Relaxed structures: HfB2 on GaP(110)

The contact is strained to fit the semiconductor's face, in one or more orientations, and the learned potential PET-MAD chose the terminations. DFT then relaxed each cell, with the semiconductor's middle held.

A periodic cell with two interfaces (B96Ga75Hf60P75), relaxed in r2SCAN:
306
Lattice="0 5.45 0 -19.2687 0 0 7.3734 0.1541 45.2362" pbc="T T T"
Ga -17.342 2.725 0
Ga -13.488 2.725 0
Ga -9.634 2.725 0
Ga -5.781 2.725 0
Ga -1.927 2.725 0
P -15.415 4.088 0
P -11.561 4.088 0
P -7.708 4.088 0
P -3.854 4.088 0
P 0 4.088 0
P -17.342 1.362 1.927
P -13.488 1.362 1.927
P -9.634 1.362 1.927
P -5.781 1.362 1.927
P -1.927 1.362 1.927
Ga -15.415 5.45 1.927
Ga -11.561 5.45 1.927
Ga -7.708 5.45 1.927
Ga -3.854 5.45 1.927
Ga 0 5.45 1.927
Ga -17.342 2.725 3.854
Ga -13.488 2.725 3.854
Ga -9.634 2.725 3.854
Ga -5.781 2.725 3.854
Ga -1.927 2.725 3.854
P -15.415 4.088 3.854
P -11.561 4.088 3.854
P -7.708 4.088 3.854
P -3.854 4.088 3.854
P 0 4.088 3.854
P -9.636 1.35 5.778
P -17.344 1.381 5.8
P -13.493 1.365 5.786
P -5.779 1.365 5.785
P -1.927 1.381 5.799
Ga -11.566 5.448 5.768
Ga -7.705 5.448 5.767
Ga -15.42 5.459 5.772
Ga -3.851 5.46 5.772
Ga -0.001 5.464 5.77
Ga -13.498 2.724 7.72
Ga -9.637 2.694 7.713
Ga -5.775 2.725 7.719
Ga -17.339 2.765 7.729
Ga -1.934 2.766 7.728
P -15.414 4.114 7.705
P -11.559 4.056 7.666
P -7.714 4.056 7.665
P -3.859 4.114 7.704
P -0.002 4.131 7.707
Ga -15.419 0.039 9.62
Ga -3.855 0.04 9.618
Ga -0.003 0.136 9.561
P -13.469 1.328 9.638
P -9.638 1.293 9.635
P -5.806 1.328 9.636
Ga -11.56 5.4 9.574
Ga -7.715 5.4 9.573
P -17.332 1.451 9.694
P -1.942 1.452 9.693
P -11.541 3.954 11.43
P -7.735 3.955 11.429
P -15.359 4.075 11.5
P -3.916 4.076 11.498
P -0.003 4.353 11.505
Ga -13.475 2.623 11.611
Ga -9.638 2.561 11.629
Ga -5.801 2.624 11.609
Ga -1.871 2.904 11.6
Ga 1.864 2.903 11.6
Ga -11.571 4.968 13.462
Ga -7.705 4.965 13.463
Ga -0.001 0.05 13.577
Ga -15.277 4.954 13.622
Ga -4.007 4.961 13.617
P -9.641 1.417 13.746
P -13.292 1.502 13.742
P -5.99 1.509 13.741
P -1.737 2.251 13.853
P 1.716 2.258 13.855
Hf -11.273 0.686 15.739
Hf -8.012 0.688 15.738
Hf -12.884 3.346 15.737
Hf -6.401 3.346 15.736
Hf -0.007 3.31 15.702
Hf -9.643 3.357 15.694
Hf -14.469 0.606 15.848
Hf -4.814 0.607 15.846
Hf -1.651 0.582 15.775
Hf 1.64 0.582 15.777
Hf -16.073 3.331 15.772
Hf -3.208 3.334 15.769
B -3.209 1.514 17.447
B -0.006 1.496 17.405
B -12.852 1.556 17.442
B -9.643 1.573 17.406
B -6.432 1.558 17.439
B -14.455 2.448 17.448
B -4.828 2.449 17.445
B -1.606 2.411 17.435
B 1.593 2.41 17.436
B -11.246 2.483 17.404
B -8.039 2.484 17.403
B -1.605 4.218 17.421
B 1.593 4.217 17.421
B -11.247 4.287 17.407
B -8.038 4.288 17.405
B -0.006 5.127 17.428
B -12.847 5.181 17.423
B -9.642 5.2 17.388
B -6.437 5.183 17.42
B -16.073 1.513 17.451
B -14.458 4.249 17.458
B -4.825 4.25 17.454
B -16.064 5.14 17.462
B -3.218 5.141 17.459
Hf -11.243 0.646 19.145
Hf -8.043 0.647 19.144
Hf -9.643 3.377 19.134
Hf -14.458 0.624 19.172
Hf -4.825 0.626 19.167
Hf -1.607 0.604 19.165
Hf 1.595 0.604 19.168
Hf -16.069 3.335 19.169
Hf -3.213 3.338 19.165
Hf -0.006 3.325 19.159
Hf -12.848 3.362 19.159
Hf -6.436 3.364 19.154
B -12.854 1.538 20.888
B -9.644 1.549 20.875
B -6.431 1.541 20.881
B -3.214 1.525 20.894
B -0.006 1.516 20.897
B 3.201 1.521 20.899
B -14.458 2.442 20.894
B -4.826 2.446 20.886
B -1.61 2.429 20.894
B 1.598 2.428 20.898
B -11.246 2.456 20.879
B -8.04 2.458 20.876
B -1.608 4.245 20.892
B 1.596 4.243 20.896
B -14.461 4.255 20.895
B -11.246 4.271 20.879
B -8.04 4.274 20.874
B -4.824 4.259 20.887
B -12.851 5.176 20.885
B -9.643 5.185 20.873
B -6.434 5.179 20.879
B -3.216 5.163 20.892
B -0.006 5.153 20.898
B 3.203 5.16 20.899
Hf -14.461 0.622 22.621
Hf -11.247 0.636 22.607
Hf -8.039 0.64 22.6
Hf -4.825 0.63 22.609
Hf -1.609 0.615 22.623
Hf 1.598 0.61 22.632
Hf -3.216 3.346 22.617
Hf -0.004 3.337 22.628
Hf 3.203 3.341 22.629
Hf -12.856 3.354 22.614
Hf -9.644 3.366 22.6
Hf -6.431 3.361 22.605
B -12.858 1.534 24.341
B -9.643 1.547 24.326
B -6.432 1.545 24.327
B -3.214 1.529 24.343
B -11.247 2.454 24.331
B -8.037 2.459 24.325
B -4.826 2.45 24.331
B -11.248 4.268 24.331
B -8.037 4.276 24.326
B -4.825 4.264 24.333
B -12.854 5.172 24.34
B -9.641 5.184 24.328
B -6.433 5.183 24.328
B -3.218 5.168 24.34
B -0.004 1.517 24.362
B 3.201 1.52 24.361
B -14.461 2.437 24.351
B -1.61 2.433 24.352
B 1.599 2.427 24.366
B -1.607 4.248 24.356
B 1.598 4.243 24.369
B -14.464 4.251 24.355
B -0.004 5.155 24.361
B 3.202 5.157 24.361
Hf -14.46 0.615 26.085
Hf -11.241 0.639 26.052
Hf -4.832 0.636 26.054
Hf -1.613 0.613 26.084
Hf 1.598 0.603 26.108
Hf -8.037 0.651 26.051
Hf -3.221 3.348 26.068
Hf -0.004 3.329 26.108
Hf 3.202 3.33 26.107
Hf -12.853 3.35 26.067
Hf -9.635 3.374 26.054
Hf -6.438 3.373 26.053
B -12.844 1.534 27.785
B -3.229 1.532 27.785
B -9.627 1.573 27.769
B -6.446 1.572 27.77
B -14.453 2.427 27.813
B -1.62 2.426 27.813
B -11.227 2.47 27.775
B -8.037 2.489 27.793
B -4.846 2.469 27.775
B -14.455 4.229 27.835
B -1.618 4.228 27.837
B -11.229 4.272 27.768
B -8.037 4.295 27.792
B -4.844 4.271 27.768
B -0.019 5.132 27.838
B 3.215 5.133 27.838
B -12.836 5.16 27.773
B -9.626 5.197 27.787
B -6.447 5.197 27.787
B -3.237 5.159 27.773
B -0.015 1.506 27.86
B 3.211 1.507 27.86
B 1.598 2.414 27.859
B 1.598 4.215 27.866
Hf -11.22 0.64 29.374
Hf -4.853 0.638 29.374
Hf -14.375 0.598 29.458
Hf -1.698 0.598 29.457
Hf 1.598 0.569 29.488
Hf -8.037 0.701 29.474
Hf -12.819 3.356 29.463
Hf -9.647 3.36 29.485
Hf -6.427 3.359 29.486
Hf -3.254 3.355 29.463
Hf -0.018 3.319 29.591
Hf 3.215 3.321 29.591
P -1.82 2.299 31.386
P 5.016 2.3 31.386
P -9.913 1.483 31.465
P -6.163 1.481 31.466
P 1.597 2.086 31.571
Ga -11.807 4.934 31.607
Ga -4.27 4.935 31.608
Ga -0.169 0.143 31.681
Ga 3.362 0.143 31.682
Ga -8.038 5.01 31.763
Ga -9.976 2.667 33.585
Ga -6.102 2.667 33.585
Ga -2.147 2.983 33.62
Ga 5.338 2.984 33.621
Ga 1.595 3.063 33.718
P -11.865 4.116 33.739
P -4.213 4.116 33.739
P -0.298 4.457 33.739
P 3.488 4.457 33.739
P -8.039 4.015 33.794
P -2.255 1.556 35.538
P 5.445 1.556 35.538
Ga -11.911 0.135 35.593
Ga -4.168 0.134 35.593
P -9.955 1.419 35.585
P -6.124 1.419 35.585
P 1.595 1.644 35.624
Ga -8.039 5.498 35.635
Ga -0.305 0.268 35.679
Ga 3.495 0.268 35.679
Ga -9.976 2.842 37.497
Ga -6.104 2.842 37.497
Ga -2.259 2.893 37.498
Ga 5.447 2.893 37.499
P -11.893 4.234 37.524
P -4.187 4.234 37.524
P -0.343 4.286 37.548
P 3.531 4.286 37.548
Ga 1.594 2.953 37.561
P -8.04 4.183 37.562
P -9.971 1.506 39.449
P -6.111 1.506 39.449
P -2.266 1.53 39.44
P 5.453 1.53 39.44
Ga -11.896 0.148 39.453
Ga -8.041 0.144 39.455
Ga -4.185 0.148 39.452
Ga -0.341 0.175 39.474
Ga 3.528 0.175 39.474
P 1.594 1.533 39.454
Ga -9.968 2.879 41.383
Ga -6.115 2.879 41.383
Ga -2.261 2.879 41.383
Ga 1.593 2.879 41.383
Ga 5.446 2.879 41.383
P -11.895 4.242 41.383
P -8.042 4.242 41.383
P -4.188 4.242 41.383
P -0.334 4.242 41.383
P 3.52 4.242 41.383
Ga -11.895 0.154 43.309
Ga -8.042 0.154 43.309
Ga -4.188 0.154 43.309
Ga -0.334 0.154 43.309
Ga 3.52 0.154 43.309
P -9.968 1.517 43.309
P -6.115 1.517 43.309
P -2.261 1.517 43.309
P 1.593 1.517 43.309
P 5.446 1.517 43.309

A periodic cell with two interfaces (B80Ga59Hf50P61), relaxed in r2SCAN:
250
Lattice="0 5.45 0 -15.4149 0 0 -5.6295 2.5171 45.2891" pbc="T T T"
Ga -13.488 2.725 0
Ga -9.634 2.725 0
Ga -5.781 2.725 0
Ga -1.927 2.725 0
P -11.561 4.088 0
P -7.707 4.088 0
P -3.854 4.088 0
P 0 4.088 0
P -13.488 1.362 1.927
P -9.634 1.362 1.927
P -5.781 1.362 1.927
P -1.927 1.362 1.927
Ga -15.415 5.45 1.927
Ga -11.561 5.45 1.927
Ga -7.708 5.45 1.927
Ga -3.854 5.45 1.927
Ga -13.488 2.725 3.854
Ga -9.634 2.725 3.854
Ga -5.781 2.725 3.854
Ga -1.927 2.725 3.854
P -15.415 4.088 3.854
P -11.561 4.088 3.854
P -7.708 4.088 3.854
P -3.854 4.088 3.854
Ga -11.559 5.466 5.746
P -13.497 1.357 5.76
P -9.628 1.36 5.77
P -5.772 1.362 5.788
P -1.943 1.364 5.786
Ga -3.858 5.432 5.809
Ga -15.434 5.457 5.76
Ga -7.698 5.451 5.767
Ga -13.499 2.763 7.646
P -11.563 4.097 7.639
Ga -9.635 2.737 7.682
Ga -5.77 2.703 7.734
Ga -1.949 2.707 7.728
P -15.438 4.085 7.661
P -7.703 4.069 7.668
P -3.856 4.078 7.774
Ga -15.396 5.495 9.53
Ga -11.583 5.524 9.489
P -5.787 1.275 9.63
P -13.495 1.421 9.556
P -9.649 1.377 9.604
Ga -7.737 5.437 9.566
P -1.929 1.333 9.66
Ga -3.853 5.391 9.765
Ga -13.463 2.836 11.439
P -7.72 3.987 11.395
P -15.377 4.187 11.441
P -11.582 4.239 11.404
Ga -9.734 2.779 11.507
Ga -5.863 2.522 11.605
Ga -1.805 2.696 11.578
P -3.878 3.835 11.66
Ga -11.642 5.384 13.435
Ga -7.76 4.848 13.503
Ga -15.152 5.321 13.461
P -13.385 1.85 13.567
P -6.073 1.45 13.712
P -16.878 1.785 13.715
P -10.013 2.002 13.705
P -3.899 4.188 13.815
Hf -14.888 3.079 15.564
Hf -11.773 3.076 15.556
Hf -8.67 3.118 15.649
Hf -5.618 3.152 15.643
Hf -4.107 5.877 15.622
Hf -2.53 3.115 15.664
Hf -16.451 5.81 15.746
Hf -13.335 5.78 15.662
Hf -10.184 5.808 15.694
Hf -7.144 5.86 15.783
B -14.865 1.276 17.341
B -11.78 1.274 17.321
B -13.324 2.177 17.32
B -10.24 2.188 17.349
B -13.322 3.982 17.316
B -10.239 3.993 17.336
B -14.866 4.89 17.349
B -11.778 4.893 17.337
B -8.697 1.301 17.382
B -5.607 1.331 17.39
B -2.546 1.302 17.382
B -16.407 2.188 17.367
B -7.149 2.227 17.394
B -4.079 2.23 17.36
B -16.403 3.999 17.356
B -7.15 4.032 17.395
B -4.077 4.047 17.37
B -8.694 4.915 17.39
B -2.55 4.934 17.373
B -5.604 4.953 17.38
Hf -14.858 3.093 19.09
Hf -11.785 3.093 19.083
Hf -8.703 3.107 19.111
Hf -5.611 3.125 19.122
Hf -2.533 3.113 19.107
Hf -16.405 5.829 19.108
Hf -13.322 5.817 19.088
Hf -10.244 5.827 19.103
Hf -7.155 5.846 19.125
Hf -4.073 5.846 19.122
B -14.861 1.286 20.843
B -11.784 1.285 20.84
B -16.403 2.196 20.843
B -13.323 2.189 20.835
B -10.244 2.195 20.843
B -16.402 4.015 20.844
B -13.322 4.009 20.834
B -10.245 4.014 20.842
B -14.862 4.918 20.842
B -11.784 4.916 20.842
B -17.943 1.296 20.853
B -8.703 1.294 20.852
B -5.615 1.301 20.858
B -7.158 2.205 20.855
B -4.071 2.204 20.853
B -7.159 4.023 20.855
B -4.071 4.026 20.851
B -17.944 4.927 20.853
B -8.702 4.925 20.852
B -5.615 4.932 20.857
Hf -17.945 3.111 22.594
Hf -14.862 3.102 22.59
Hf -11.784 3.103 22.589
Hf -8.702 3.109 22.596
Hf -5.614 3.115 22.597
Hf -16.402 5.831 22.592
Hf -13.323 5.826 22.592
Hf -10.244 5.829 22.594
Hf -7.159 5.84 22.598
Hf -4.073 5.839 22.6
B -16.404 2.197 24.339
B -13.323 2.191 24.34
B -10.242 2.197 24.34
B -7.157 2.204 24.342
B -4.073 2.204 24.342
B -16.404 4.015 24.341
B -13.323 4.01 24.342
B -10.242 4.015 24.34
B -7.158 4.024 24.342
B -4.072 4.024 24.341
B -17.946 4.926 24.341
B -14.863 4.917 24.342
B -11.783 4.917 24.341
B -8.699 4.926 24.34
B -5.615 4.931 24.343
B -17.946 6.745 24.341
B -14.862 6.737 24.344
B -11.783 6.737 24.344
B -8.699 6.745 24.341
B -5.615 6.752 24.343
Hf -17.949 3.114 26.08
Hf -14.862 3.097 26.085
Hf -11.784 3.097 26.086
Hf -8.697 3.114 26.079
Hf -5.616 3.123 26.082
Hf -16.404 5.826 26.086
Hf -13.323 5.818 26.094
Hf -10.242 5.826 26.085
Hf -7.152 5.845 26.087
Hf -4.078 5.845 26.085
B -16.408 2.182 27.816
B -13.323 2.168 27.839
B -10.238 2.183 27.816
B -7.148 2.216 27.84
B -4.083 2.215 27.84
B -16.404 4.011 27.823
B -10.242 4.011 27.823
B -7.149 4.044 27.83
B -4.082 4.044 27.829
B -17.954 4.938 27.828
B -14.861 4.903 27.84
B -11.785 4.903 27.84
B -8.692 4.938 27.829
B -5.616 4.956 27.848
B -17.955 6.745 27.823
B -14.862 6.714 27.848
B -11.784 6.714 27.848
B -8.691 6.745 27.822
B -5.615 6.766 27.847
B -13.323 3.994 27.858
Hf -17.951 3.109 29.463
Hf -14.896 3.071 29.519
Hf -11.75 3.071 29.52
Hf -8.694 3.109 29.463
Hf -16.404 5.827 29.538
Hf -10.242 5.828 29.536
Hf -5.616 3.168 29.557
Hf -13.323 5.807 29.599
Hf -7.167 5.837 29.573
Hf -4.064 5.836 29.572
P -15.003 4.68 31.491
P -11.641 4.683 31.49
P -19.191 3.944 31.57
P -7.457 3.947 31.57
Ga -17.304 1.956 31.704
Ga -9.342 1.952 31.703
Ga -5.619 1.999 31.844
Ga -13.325 2.583 31.772
Ga -19.106 5.102 33.682
Ga -7.547 5.102 33.684
Ga -15.19 5.381 33.725
Ga -11.463 5.381 33.724
P -17.229 6.55 33.828
P -9.424 6.551 33.828
P -13.326 6.834 33.809
P -5.619 6.453 33.877
P -15.263 3.937 35.624
P -11.394 3.938 35.624
Ga -17.178 2.536 35.686
Ga -9.479 2.537 35.687
Ga -5.621 2.463 35.722
P -19.124 3.829 35.665
P -7.533 3.829 35.666
Ga -13.328 2.621 35.751
Ga -19.106 5.236 37.575
Ga -7.556 5.236 37.575
Ga -15.264 5.267 37.574
Ga -11.398 5.267 37.574
P -17.186 6.615 37.598
P -13.331 6.625 37.602
P -9.476 6.616 37.599
P -5.623 6.576 37.631
Ga -17.185 2.523 39.519
Ga -13.334 2.526 39.523
Ga -9.482 2.523 39.519
Ga -5.626 2.522 39.523
P -19.111 3.88 39.509
P -15.26 3.889 39.5
P -11.407 3.889 39.5
P -7.556 3.88 39.509
Ga -19.118 5.242 41.435
Ga -15.264 5.242 41.435
Ga -11.41 5.242 41.435
Ga -7.556 5.242 41.435
P -17.191 6.605 41.435
P -13.337 6.605 41.435
P -9.483 6.605 41.435
P -5.63 6.605 41.435
Ga -17.191 2.517 43.362
Ga -13.337 2.517 43.362
Ga -9.483 2.517 43.362
Ga -5.63 2.517 43.362
P -19.118 3.88 43.362
P -15.264 3.88 43.362
P -11.41 3.88 43.362
P -7.556 3.88 43.362

A periodic cell with two interfaces (B96Ga75Hf60P78), relaxed in r2SCAN:
309
Lattice="-7.7075 5.45 0 -3.8537 -10.9 0 2.8337 2.4665 45.4209" pbc="T T T"
Ga -5.781 -8.175 0
P -7.707 -6.813 0
P -3.854 -6.812 0
Ga -9.634 -2.725 0
Ga -5.781 -2.725 0
Ga -1.927 -2.725 0
P -7.707 -1.363 0
P -3.854 -1.363 0
Ga -5.781 2.725 0
P -7.707 4.088 0
Ga -7.707 -5.45 1.927
Ga -3.854 -5.45 1.927
P -9.634 -4.088 1.927
P -5.781 -4.088 1.927
P -1.927 -4.088 1.927
Ga -7.708 0 1.927
Ga -3.854 0 1.927
Ga 0 0 1.927
P -5.781 1.362 1.927
P -1.927 1.362 1.927
Ga -5.781 -8.175 3.854
P -7.707 -6.813 3.854
P -3.854 -6.813 3.854
Ga -9.634 -2.725 3.854
Ga -5.781 -2.725 3.854
Ga -1.927 -2.725 3.854
P -7.707 -1.363 3.854
P -3.854 -1.363 3.854
Ga -5.781 2.725 3.854
P -7.707 4.087 3.854
Ga -3.845 -5.456 5.769
Ga -7.699 -5.448 5.771
P -9.628 -4.089 5.798
P -5.769 -4.094 5.766
P -1.922 -4.077 5.784
Ga -7.713 0.002 5.768
Ga -3.856 0.001 5.777
Ga 0.005 0.002 5.792
P -5.786 1.365 5.782
P -1.931 1.359 5.795
P -3.866 -6.861 7.66
P -7.705 -6.809 7.688
Ga -5.775 -2.725 7.68
Ga -1.894 -2.691 7.705
P -7.707 -1.392 7.665
P -3.844 -1.363 7.699
Ga -5.771 2.752 7.694
Ga -5.798 -8.209 7.753
Ga -9.639 -2.755 7.758
P -7.682 4.135 7.753
Ga -3.861 -5.424 9.489
P -1.907 -4.169 9.531
Ga -7.628 0.019 9.52
Ga -7.753 -5.439 9.6
P -5.812 -4.13 9.564
Ga -3.87 -0.024 9.64
P -5.75 1.377 9.599
Ga 0.002 0.014 9.744
P -1.934 1.337 9.733
P -9.627 -4.029 9.782
P -7.771 -6.883 11.437
P -3.807 -6.695 11.412
Ga -5.853 -2.87 11.535
Ga -2.009 -2.924 11.484
P -3.906 -1.535 11.454
P -0.119 -1.53 11.534
P -7.509 -1.188 11.496
Ga -5.723 -8.054 11.558
Ga -9.49 -2.434 11.589
Ga -5.829 2.643 11.586
Ga -4.086 -5.779 13.534
Ga -7.805 -6.014 13.552
P -6.105 -4.252 13.573
Ga -3.867 -0.81 13.635
Ga -0.821 -1.177 13.727
Ga -7.095 -0.299 13.654
P -2.052 -3.553 13.83
P -5.741 1.76 13.8
P -5.459 -8.224 13.909
P -10.145 -4.825 13.879
P -9.232 -2.667 13.932
Hf -7.751 1.843 15.72
Hf -3.303 -8.178 15.767
Hf -5.833 -6.342 15.762
Hf -2.913 -4.954 15.832
Hf -8.39 -4.509 15.816
Hf -5.501 -3.11 15.804
Hf -2.574 -1.781 15.822
Hf -5.206 0.005 15.825
Hf -2.287 1.327 15.846
Hf -4.864 3.19 15.797
Hf -8.093 -1.394 15.888
Hf 0.312 -0.397 15.966
B -5.089 -8.001 17.501
B -2.203 -6.657 17.503
B -4.014 -6.486 17.485
B -7.629 -6.188 17.507
B -1.104 -5.117 17.488
B -4.752 -4.822 17.479
B -6.557 -4.665 17.488
B -10.201 -4.355 17.543
B -1.853 -3.466 17.509
B -3.675 -3.302 17.493
B -7.316 -3.013 17.508
B -9.153 -2.858 17.531
B -0.784 -1.964 17.518
B -4.426 -1.642 17.517
B -6.245 -1.488 17.513
B -1.546 -0.298 17.54
B -3.37 -0.14 17.525
B -7.005 0.179 17.502
B -0.477 1.244 17.526
B -4.12 1.527 17.488
B -5.932 1.688 17.501
B -3.039 3.053 17.487
B -6.673 3.332 17.499
B -5.578 4.872 17.527
Hf -3.258 -8.152 19.241
Hf -5.821 -6.336 19.228
Hf -2.935 -4.976 19.227
Hf -8.383 -4.52 19.242
Hf -5.497 -3.159 19.237
Hf -2.61 -1.802 19.243
Hf -8.072 -1.34 19.24
Hf -5.181 0.024 19.239
Hf -2.295 1.383 19.242
Hf -7.745 1.834 19.236
Hf -4.852 3.198 19.234
Hf 0.283 -0.436 19.25
B -2.183 -6.643 20.971
B -4 -6.485 20.962
B -1.11 -5.125 20.964
B -4.751 -4.827 20.964
B -6.568 -4.671 20.966
B -1.86 -3.466 20.968
B -3.679 -3.31 20.967
B -7.321 -3.009 20.968
B -9.139 -2.853 20.969
B -0.789 -1.947 20.972
B -4.432 -1.648 20.968
B -6.249 -1.492 20.97
B -1.541 -0.286 20.973
B -3.357 -0.13 20.969
B -7 0.168 20.971
B -0.467 1.233 20.97
B -4.11 1.531 20.97
B -5.929 1.686 20.968
B -1.22 2.894 20.968
B -3.037 3.051 20.966
B -6.678 3.346 20.969
B -3.788 4.709 20.965
B -5.605 4.865 20.974
B -6.357 6.528 20.971
Hf -3.252 -8.156 22.702
Hf -5.821 -6.338 22.699
Hf -2.931 -4.976 22.7
Hf -8.388 -4.522 22.702
Hf -5.499 -3.159 22.701
Hf -2.611 -1.797 22.702
Hf -8.07 -1.342 22.701
Hf 0.28 -0.435 22.703
Hf -5.179 0.019 22.702
Hf -2.289 1.381 22.703
Hf -7.747 1.836 22.702
Hf -4.857 3.2 22.701
B -2.182 -6.643 24.433
B -3.999 -6.488 24.431
B -1.111 -5.124 24.428
B -4.751 -4.826 24.434
B -6.568 -4.672 24.431
B -1.862 -3.463 24.436
B -3.68 -3.308 24.433
B -7.32 -3.01 24.432
B -9.138 -2.854 24.43
B -0.79 -1.946 24.435
B -4.431 -1.648 24.435
B -6.248 -1.492 24.433
B -1.542 -0.287 24.438
B -3.359 -0.131 24.433
B -7 0.169 24.436
B 1.35 1.076 24.435
B -0.468 1.232 24.43
B -4.11 1.531 24.439
B -5.927 1.686 24.43
B -1.22 2.892 24.431
B -3.036 3.047 24.433
B -6.678 3.347 24.435
B -3.787 4.709 24.431
B -5.605 4.865 24.435
Hf -3.25 -8.153 26.156
Hf -5.816 -6.341 26.158
Hf -2.931 -4.974 26.16
Hf -8.389 -4.522 26.156
Hf -5.502 -3.161 26.164
Hf -2.612 -1.8 26.166
Hf -8.069 -1.341 26.157
Hf 0.281 -0.434 26.165
Hf -5.181 0.016 26.168
Hf -2.291 1.378 26.167
Hf -7.748 1.84 26.16
Hf -4.855 3.199 26.164
B -2.178 -6.637 27.895
B -3.984 -6.491 27.89
B -1.113 -5.119 27.883
B -4.743 -4.824 27.894
B -6.558 -4.679 27.89
B -1.864 -3.466 27.904
B -3.684 -3.313 27.904
B -7.331 -3.006 27.897
B -9.134 -2.844 27.872
B -0.787 -1.949 27.876
B -4.441 -1.652 27.923
B -6.263 -1.493 27.892
B -1.552 -0.294 27.916
B -3.373 -0.138 27.897
B -7.006 0.166 27.899
B 1.349 1.079 27.889
B -0.472 1.236 27.886
B -4.121 1.531 27.922
B -5.921 1.69 27.884
B -1.209 2.889 27.894
B -3.028 3.053 27.878
B -6.676 3.357 27.904
B -3.769 4.702 27.882
B -5.607 4.868 27.892
Hf -8.388 -4.534 29.527
Hf -0.022 -3.606 29.53
Hf -3.189 -8.17 29.574
Hf -5.772 -6.345 29.585
Hf -2.95 -4.985 29.612
Hf -5.546 -3.15 29.574
Hf -2.595 -1.804 29.605
Hf -8.064 -1.31 29.607
Hf 0.28 -0.419 29.59
Hf -5.234 -0.003 29.617
Hf -2.31 1.391 29.565
Hf -4.837 3.249 29.61
P -3.412 -0.261 31.425
P -0.714 -2.002 31.545
P -3.418 5.173 31.543
P -3.034 2.96 31.579
P -3.304 -6.696 31.708
Ga -1.391 -4.298 31.739
P -6.54 -1.703 31.668
Ga -4.112 -3.704 31.785
Ga -8.844 -3.002 31.796
Ga -5.34 1.739 31.829
Ga -0.754 1.974 31.798
P -6.373 4.155 31.778
Ga -2.989 -0.109 33.749
Ga -6.72 -0.553 33.835
Ga -6.85 -5.374 33.853
P -4.752 -4.326 33.942
P -8.771 -4.025 33.944
Ga 1.07 -0.176 33.881
P -0.937 1.067 33.907
Ga -3.028 -5.911 34.009
P -1.007 -4.717 33.955
P -5.014 1.07 34.018
P -2.904 -1.597 35.646
P -2.977 3.893 35.644
Ga -1.01 -3.027 35.666
Ga -4.793 -2.969 35.844
P 0.892 -1.602 35.753
Ga -4.908 2.53 35.825
Ga -1.077 2.461 35.801
P -3.008 -7.14 35.95
P -6.753 -1.691 35.874
Ga -8.74 -2.918 35.957
P -4.87 -4.341 37.745
P -1.015 -4.323 37.674
Ga -2.941 -0.289 37.658
Ga 0.867 -0.26 37.704
Ga -6.78 -0.219 37.707
P -4.844 1.122 37.715
P -1.06 1.103 37.723
Ga -2.937 5.177 37.661
Ga -2.95 -5.675 37.771
P -4.882 6.51 37.758
Ga -1.023 -2.988 39.629
P -6.805 -1.603 39.633
P -2.951 -1.622 39.618
P 0.901 -1.624 39.634
Ga -4.862 2.471 39.645
Ga -1.029 2.469 39.645
P -2.941 3.84 39.62
P -2.943 -7.079 39.658
Ga -8.721 -2.986 39.653
Ga -4.884 -2.971 39.654
Ga -2.947 -5.708 41.567
P -4.874 -4.346 41.567
P -1.02 -4.346 41.567
Ga -6.801 -0.258 41.567
Ga -2.947 -0.258 41.567
Ga 0.907 -0.258 41.567
P -4.874 1.104 41.567
P -1.02 1.104 41.567
Ga -2.947 5.192 41.567
P -4.874 6.554 41.567
P -2.947 -7.071 43.494
Ga -8.728 -2.983 43.494
Ga -4.874 -2.983 43.494
Ga -1.02 -2.983 43.494
P -6.801 -1.621 43.494
P -2.947 -1.621 43.494
P 0.907 -1.621 43.494
Ga -4.874 2.467 43.494
Ga -1.02 2.467 43.494
P -2.947 3.829 43.494
